Relaxed structures from a DFT study of the reaction BH* → B* + H* (decomposition of an adsorbed fragment; the group's H moves to a surface Si atom that is two bonds from its site) bridging the two atoms of one dimer (Si and Si) on otherwise clean Si(001)-2×1

They can include metastable forms and reference structures, such as a clean host or a free molecule. Learned potentials proposed many of the starting structures, and made any amorphous part.

A slab (BH33Si112), relaxed in r2SCAN+rVV10 with the first 64 atoms held:
146
Lattice="15.3748 0 0 0 15.3748 0 0 0 25" pbc="T T F"
H 1.922 0.789 6
H 5.766 0.789 6
H 9.609 0.789 6
H 13.453 0.789 6
H 1.922 3.055 6
H 5.766 3.055 6
H 9.609 3.055 6
H 13.453 3.055 6
H 1.922 4.633 6
H 5.766 4.633 6
H 9.609 4.633 6
H 13.453 4.633 6
H 1.922 6.899 6
H 5.766 6.899 6
H 9.609 6.899 6
H 13.453 6.899 6
H 1.922 8.476 6
H 5.766 8.476 6
H 9.609 8.476 6
H 13.453 8.476 6
H 1.922 10.742 6
H 5.766 10.742 6
H 9.609 10.742 6
H 13.453 10.742 6
H 1.922 12.32 6
H 5.766 12.32 6
H 9.609 12.32 6
H 13.453 12.32 6
H 1.922 14.586 6
H 5.766 14.586 6
H 9.609 14.586 6
H 13.453 14.586 6
Si 1.922 1.922 6.968
Si 5.766 1.922 6.968
Si 9.609 1.922 6.968
Si 13.453 1.922 6.968
Si 1.922 5.766 6.968
Si 5.766 5.766 6.968
Si 9.609 5.766 6.968
Si 13.453 5.766 6.968
Si 1.922 9.609 6.968
Si 5.766 9.609 6.968
Si 9.609 9.609 6.968
Si 13.453 9.609 6.968
Si 1.922 13.453 6.968
Si 5.766 13.453 6.968
Si 9.609 13.453 6.968
Si 13.453 13.453 6.968
Si 0 1.922 8.327
Si 3.844 1.922 8.327
Si 7.687 1.922 8.327
Si 11.531 1.922 8.327
Si 0 5.766 8.327
Si 3.844 5.766 8.327
Si 7.687 5.766 8.327
Si 11.531 5.766 8.327
Si 0 9.609 8.327
Si 3.844 9.609 8.327
Si 7.687 9.609 8.327
Si 11.531 9.609 8.327
Si 0 13.453 8.327
Si 3.844 13.453 8.327
Si 7.687 13.453 8.327
Si 11.531 13.453 8.327
Si 3.906 -0.001 9.681
Si 7.67 -0.001 9.686
Si 11.593 -0.001 9.682
Si 15.356 0 9.687
Si 3.861 3.841 9.681
Si 7.635 3.847 9.692
Si 11.54 3.845 9.69
Si 15.318 3.84 9.674
Si 3.911 7.688 9.684
Si 7.665 7.685 9.685
Si 11.585 7.687 9.684
Si 15.359 7.688 9.685
Si 3.864 11.53 9.687
Si 7.623 11.533 9.681
Si 11.55 11.534 9.678
Si 15.314 11.532 9.68
Si 1.952 -0.001 10.94
Si 9.64 0.006 10.942
Si 1.893 3.84 10.937
Si 1.955 7.687 10.94
Si 9.63 7.684 10.946
Si 1.892 11.53 10.94
Si 9.583 11.542 10.929
Si 9.585 3.873 10.977
Si 13.477 0 11.146
Si 5.736 3.835 11.133
Si 13.432 3.827 11.122
Si 5.793 7.683 11.15
Si 13.475 7.684 11.136
Si 5.741 11.526 11.147
Si 13.425 11.536 11.134
Si 5.791 15.368 11.139
Si 9.574 9.617 12.237
Si 1.916 1.92 12.267
Si 9.608 1.927 12.271
Si 1.925 5.762 12.262
Si 9.585 5.8 12.323
Si 1.921 9.608 12.269
Si 1.916 13.452 12.266
Si 9.602 13.458 12.271
Si 5.758 1.914 12.543
Si 5.761 5.745 12.544
Si 13.484 5.743 12.517
Si 13.458 9.613 12.537
Si 13.446 1.922 12.555
Si 5.78 9.608 12.562
Si 5.762 13.451 12.554
Si 13.447 13.451 12.553
Si 11.399 9.606 13.747
Si 3.733 1.809 13.8
Si 11.416 1.819 13.816
Si 0.102 2.028 13.804
Si 7.783 2.02 13.793
Si 0.115 5.647 13.796
Si 7.768 5.691 13.821
Si 11.48 5.795 13.787
Si 3.737 5.866 13.795
Si 3.742 9.501 13.803
Si 0.104 9.715 13.805
Si 7.832 9.704 13.797
Si 0.102 13.344 13.804
Si 7.787 13.349 13.812
Si 3.731 13.556 13.802
Si 11.418 13.578 13.812
Si 0.986 -0.001 14.538
Si 8.675 0.001 14.538
Si 2.849 3.839 14.533
Si 0.987 7.682 14.531
Si 2.844 11.526 14.534
Si 10.495 3.824 14.562
Si 10.478 11.587 14.556
Si 8.209 7.706 14.971
Si 10.934 7.705 15.029
Si 8.273 3.839 15.24
Si 10.899 0.008 15.274
Si 0.626 3.839 15.267
Si 3.212 7.682 15.253
Si 0.62 11.53 15.264
Si 8.268 11.528 15.275
Si 3.21 15.371 15.261
B 9.537 7.224 16.265
H 9.58 6.212 16.891

A slab (BH33Si112), relaxed in r2SCAN+rVV10 with the first 64 atoms held:
146
Lattice="15.3748 0 0 0 15.3748 0 0 0 25" pbc="T T F"
H 1.922 0.789 6
H 5.766 0.789 6
H 9.609 0.789 6
H 13.453 0.789 6
H 1.922 3.055 6
H 5.766 3.055 6
H 9.609 3.055 6
H 13.453 3.055 6
H 1.922 4.633 6
H 5.766 4.633 6
H 9.609 4.633 6
H 13.453 4.633 6
H 1.922 6.899 6
H 5.766 6.899 6
H 9.609 6.899 6
H 13.453 6.899 6
H 1.922 8.476 6
H 5.766 8.476 6
H 9.609 8.476 6
H 13.453 8.476 6
H 1.922 10.742 6
H 5.766 10.742 6
H 9.609 10.742 6
H 13.453 10.742 6
H 1.922 12.32 6
H 5.766 12.32 6
H 9.609 12.32 6
H 13.453 12.32 6
H 1.922 14.586 6
H 5.766 14.586 6
H 9.609 14.586 6
H 13.453 14.586 6
Si 1.922 1.922 6.968
Si 5.766 1.922 6.968
Si 9.609 1.922 6.968
Si 13.453 1.922 6.968
Si 1.922 5.766 6.968
Si 5.766 5.766 6.968
Si 9.609 5.766 6.968
Si 13.453 5.766 6.968
Si 1.922 9.609 6.968
Si 5.766 9.609 6.968
Si 9.609 9.609 6.968
Si 13.453 9.609 6.968
Si 1.922 13.453 6.968
Si 5.766 13.453 6.968
Si 9.609 13.453 6.968
Si 13.453 13.453 6.968
Si 0 1.922 8.327
Si 3.844 1.922 8.327
Si 7.687 1.922 8.327
Si 11.531 1.922 8.327
Si 0 5.766 8.327
Si 3.844 5.766 8.327
Si 7.687 5.766 8.327
Si 11.531 5.766 8.327
Si 0 9.609 8.327
Si 3.844 9.609 8.327
Si 7.687 9.609 8.327
Si 11.531 9.609 8.327
Si 0 13.453 8.327
Si 3.844 13.453 8.327
Si 7.687 13.453 8.327
Si 11.531 13.453 8.327
Si 3.896 0.001 9.679
Si 7.652 0.001 9.681
Si 15.34 0 9.695
Si 3.873 3.84 9.687
Si 7.656 3.844 9.699
Si 11.564 3.848 9.683
Si 15.331 3.841 9.669
Si 3.888 7.687 9.671
Si 7.655 7.686 9.675
Si 11.577 7.687 9.688
Si 15.341 7.688 9.689
Si 3.869 11.536 9.683
Si 7.649 11.529 9.691
Si 11.565 11.528 9.68
Si 15.331 11.534 9.668
Si 11.563 15.373 9.699
Si 1.944 0.003 10.941
Si 1.902 3.839 10.939
Si 1.939 7.685 10.937
Si 9.61 7.664 10.942
Si 1.901 11.536 10.939
Si 9.596 0.009 10.961
Si 9.62 3.836 10.974
Si 9.614 11.524 10.959
Si 5.775 0.012 11.136
Si 5.756 3.823 11.142
Si 13.455 3.829 11.115
Si 5.772 7.68 11.115
Si 13.454 11.547 11.115
Si 5.753 11.556 11.135
Si 13.454 0.006 11.158
Si 13.46 7.683 11.154
Si 1.925 1.922 12.274
Si 9.602 1.916 12.306
Si 1.921 5.764 12.262
Si 9.629 5.779 12.299
Si 1.919 9.61 12.257
Si 9.637 9.573 12.265
Si 9.61 13.448 12.281
Si 1.922 13.455 12.269
Si 13.463 5.735 12.53
Si 5.744 5.76 12.519
Si 5.717 9.615 12.498
Si 13.478 9.638 12.523
Si 5.795 1.913 12.576
Si 13.44 1.934 12.558
Si 13.453 13.447 12.551
Si 5.768 13.473 12.554
Si 7.775 5.652 13.748
Si 7.753 9.654 13.713
Si 3.749 1.813 13.801
Si 7.83 1.89 13.829
Si 0.101 2.036 13.8
Si 11.427 2.069 13.834
Si 0.106 5.644 13.798
Si 11.444 5.562 13.779
Si 3.733 5.87 13.793
Si 3.724 9.504 13.796
Si 0.113 9.726 13.799
Si 11.448 9.76 13.761
Si 0.106 13.345 13.802
Si 11.425 13.377 13.804
Si 3.739 13.574 13.805
Si 7.788 13.609 13.824
Si 0.979 0.006 14.535
Si 10.547 0.04 14.537
Si 2.859 3.837 14.535
Si 0.981 7.682 14.522
Si 2.859 11.543 14.532
Si 8.717 11.613 14.542
Si 8.288 7.67 14.832
Si 11.063 7.669 14.779
Si 8.494 3.812 15.036
Si 8.328 0.043 15.246
Si 10.931 11.543 15.243
Si 3.203 0.008 15.262
Si 0.636 3.841 15.265
Si 10.923 3.846 15.336
Si 3.208 7.685 15.252
Si 0.638 11.534 15.263
B 9.701 7.735 16.085
H 7.809 3.869 16.363

A slab (BH33Si112), relaxed in r2SCAN+rVV10 with the first 64 atoms held:
146
Lattice="15.3748 0 0 0 15.3748 0 0 0 25" pbc="T T F"
H 1.922 0.789 6
H 5.766 0.789 6
H 9.609 0.789 6
H 13.453 0.789 6
H 1.922 3.055 6
H 5.766 3.055 6
H 9.609 3.055 6
H 13.453 3.055 6
H 1.922 4.633 6
H 5.766 4.633 6
H 9.609 4.633 6
H 13.453 4.633 6
H 1.922 6.899 6
H 5.766 6.899 6
H 9.609 6.899 6
H 13.453 6.899 6
H 1.922 8.476 6
H 5.766 8.476 6
H 9.609 8.476 6
H 13.453 8.476 6
H 1.922 10.742 6
H 5.766 10.742 6
H 9.609 10.742 6
H 13.453 10.742 6
H 1.922 12.32 6
H 5.766 12.32 6
H 9.609 12.32 6
H 13.453 12.32 6
H 1.922 14.586 6
H 5.766 14.586 6
H 9.609 14.586 6
H 13.453 14.586 6
Si 1.922 1.922 6.968
Si 5.766 1.922 6.968
Si 9.609 1.922 6.968
Si 13.453 1.922 6.968
Si 1.922 5.766 6.968
Si 5.766 5.766 6.968
Si 9.609 5.766 6.968
Si 13.453 5.766 6.968
Si 1.922 9.609 6.968
Si 5.766 9.609 6.968
Si 9.609 9.609 6.968
Si 13.453 9.609 6.968
Si 1.922 13.453 6.968
Si 5.766 13.453 6.968
Si 9.609 13.453 6.968
Si 13.453 13.453 6.968
Si 0 1.922 8.327
Si 3.844 1.922 8.327
Si 7.687 1.922 8.327
Si 11.531 1.922 8.327
Si 0 5.766 8.327
Si 3.844 5.766 8.327
Si 7.687 5.766 8.327
Si 11.531 5.766 8.327
Si 0 9.609 8.327
Si 3.844 9.609 8.327
Si 7.687 9.609 8.327
Si 11.531 9.609 8.327
Si 0 13.453 8.327
Si 3.844 13.453 8.327
Si 7.687 13.453 8.327
Si 11.531 13.453 8.327
Si 11.587 0 9.692
Si 15.35 0.001 9.692
Si 3.86 3.841 9.682
Si 7.644 3.849 9.691
Si 11.555 3.847 9.687
Si 15.32 3.84 9.674
Si 3.898 7.688 9.677
Si 7.66 7.688 9.677
Si 11.579 7.685 9.688
Si 15.351 7.686 9.685
Si 3.861 11.534 9.68
Si 7.633 11.529 9.687
Si 11.548 11.53 9.685
Si 15.323 11.536 9.672
Si 3.906 15.373 9.681
Si 7.677 15.372 9.689
Si 1.952 0.002 10.94
Si 1.893 3.838 10.941
Si 1.946 7.686 10.938
Si 9.616 7.669 10.945
Si 1.896 11.536 10.939
Si 9.637 0.009 10.966
Si 9.598 3.852 10.967
Si 9.586 11.527 10.961
Si 5.743 3.828 11.127
Si 13.443 3.824 11.128
Si 5.783 7.687 11.13
Si 13.47 7.674 11.141
Si 5.738 11.545 11.135
Si 13.439 11.554 11.118
Si 5.794 15.372 11.135
Si 13.473 0.014 11.157
Si 1.923 1.92 12.274
Si 9.663 1.934 12.287
Si 1.921 5.764 12.263
Si 9.628 5.785 12.306
Si 1.927 9.611 12.258
Si 9.583 9.578 12.266
Si 9.608 13.45 12.293
Si 1.924 13.455 12.267
Si 5.773 1.912 12.545
Si 13.463 5.739 12.534
Si 5.744 5.752 12.517
Si 5.745 9.62 12.527
Si 13.504 9.63 12.498
Si 13.424 1.93 12.578
Si 5.769 13.459 12.558
Si 13.457 13.456 12.554
Si 11.469 9.654 13.71
Si 3.746 1.81 13.802
Si 0.098 2.033 13.801
Si 7.816 1.97 13.772
Si 11.4 1.984 13.846
Si 0.107 5.643 13.8
Si 7.773 5.643 13.751
Si 11.448 5.555 13.785
Si 3.735 5.867 13.792
Si 3.733 9.507 13.797
Si 0.121 9.723 13.8
Si 7.776 9.746 13.767
Si 0.112 13.35 13.803
Si 7.793 13.356 13.827
Si 3.738 13.565 13.806
Si 11.439 13.586 13.829
Si 0.987 0.009 14.539
Si 2.86 3.837 14.535
Si 0.989 7.678 14.522
Si 2.853 11.537 14.537
Si 10.488 11.6 14.551
Si 8.732 15.358 14.551
Si 10.994 7.643 14.813
Si 8.211 7.686 14.813
Si 8.561 3.823 15.044
Si 10.945 0.065 15.203
Si 3.214 7.685 15.249
Si 3.213 0.002 15.265
Si 0.637 3.838 15.264
Si 10.974 3.815 15.309
Si 0.629 11.535 15.266
Si 8.27 11.522 15.264
B 9.603 7.748 16.086
H 7.839 3.827 16.351

A slab (BH33Si112), relaxed in r2SCAN+rVV10 with the first 64 atoms held:
146
Lattice="15.3748 0 0 0 15.3748 0 0 0 25" pbc="T T F"
H 1.922 0.789 6
H 5.766 0.789 6
H 9.609 0.789 6
H 13.453 0.789 6
H 1.922 3.055 6
H 5.766 3.055 6
H 9.609 3.055 6
H 13.453 3.055 6
H 1.922 4.633 6
H 5.766 4.633 6
H 9.609 4.633 6
H 13.453 4.633 6
H 1.922 6.899 6
H 5.766 6.899 6
H 9.609 6.899 6
H 13.453 6.899 6
H 1.922 8.476 6
H 5.766 8.476 6
H 9.609 8.476 6
H 13.453 8.476 6
H 1.922 10.742 6
H 5.766 10.742 6
H 9.609 10.742 6
H 13.453 10.742 6
H 1.922 12.32 6
H 5.766 12.32 6
H 9.609 12.32 6
H 13.453 12.32 6
H 1.922 14.586 6
H 5.766 14.586 6
H 9.609 14.586 6
H 13.453 14.586 6
Si 1.922 1.922 6.968
Si 5.766 1.922 6.968
Si 9.609 1.922 6.968
Si 13.453 1.922 6.968
Si 1.922 5.766 6.968
Si 5.766 5.766 6.968
Si 9.609 5.766 6.968
Si 13.453 5.766 6.968
Si 1.922 9.609 6.968
Si 5.766 9.609 6.968
Si 9.609 9.609 6.968
Si 13.453 9.609 6.968
Si 1.922 13.453 6.968
Si 5.766 13.453 6.968
Si 9.609 13.453 6.968
Si 13.453 13.453 6.968
Si 0 1.922 8.327
Si 3.844 1.922 8.327
Si 7.687 1.922 8.327
Si 11.531 1.922 8.327
Si 0 5.766 8.327
Si 3.844 5.766 8.327
Si 7.687 5.766 8.327
Si 11.531 5.766 8.327
Si 0 9.609 8.327
Si 3.844 9.609 8.327
Si 7.687 9.609 8.327
Si 11.531 9.609 8.327
Si 0 13.453 8.327
Si 3.844 13.453 8.327
Si 7.687 13.453 8.327
Si 11.531 13.453 8.327
Si 3.909 0 9.683
Si 11.589 0.001 9.689
Si 15.353 0.001 9.692
Si 3.857 3.841 9.681
Si 7.634 3.848 9.691
Si 11.542 3.845 9.692
Si 15.315 3.84 9.676
Si 3.904 7.687 9.679
Si 7.662 7.687 9.68
Si 11.584 7.686 9.683
Si 15.357 7.687 9.682
Si 3.859 11.534 9.678
Si 7.633 11.529 9.687
Si 11.549 11.529 9.684
Si 15.321 11.536 9.673
Si 7.677 15.373 9.691
Si 1.953 0.002 10.941
Si 1.889 3.839 10.939
Si 1.95 7.686 10.939
Si 9.623 7.665 10.941
Si 1.895 11.536 10.938
Si 9.64 0.009 10.96
Si 9.583 3.837 10.974
Si 9.589 11.525 10.958
Si 5.795 0.007 11.142
Si 5.734 3.828 11.13
Si 13.433 3.823 11.128
Si 5.788 7.682 11.138
Si 13.475 7.681 11.132
Si 5.735 11.547 11.129
Si 13.437 11.556 11.121
Si 13.474 0.012 11.153
Si 1.918 1.922 12.274
Si 9.618 1.916 12.304
Si 1.924 5.763 12.262
Si 9.59 5.781 12.299
Si 1.926 9.612 12.258
Si 9.581 9.574 12.264
Si 9.609 13.449 12.282
Si 1.924 13.455 12.268
Si 5.758 5.746 12.529
Si 13.475 5.747 12.521
Si 5.741 9.624 12.52
Si 13.502 9.63 12.502
Si 5.766 13.461 12.55
Si 5.78 1.92 12.557
Si 13.424 1.926 12.577
Si 13.451 13.459 12.557
Si 11.442 5.648 13.749
Si 11.464 9.663 13.714
Si 3.744 1.816 13.8
Si 11.388 1.895 13.829
Si 0.095 2.031 13.804
Si 7.793 2.061 13.833
Si 0.11 5.646 13.799
Si 7.775 5.565 13.779
Si 3.739 5.864 13.792
Si 3.733 9.51 13.797
Si 0.121 9.725 13.801
Si 7.77 9.753 13.759
Si 0.109 13.35 13.802
Si 7.793 13.383 13.804
Si 3.74 13.565 13.806
Si 11.43 13.604 13.827
Si 0.99 0.008 14.537
Si 8.684 0.038 14.541
Si 2.854 3.839 14.539
Si 0.99 7.681 14.523
Si 2.851 11.54 14.537
Si 10.484 11.614 14.545
Si 8.166 7.667 14.782
Si 10.938 7.673 14.828
Si 10.713 3.813 15.039
Si 10.905 0.044 15.248
Si 3.214 7.685 15.244
Si 8.268 11.543 15.24
Si 3.214 0.005 15.261
Si 0.63 3.839 15.266
Si 8.284 3.842 15.334
Si 0.627 11.538 15.267
B 9.53 7.736 16.086
H 11.397 3.871 16.365
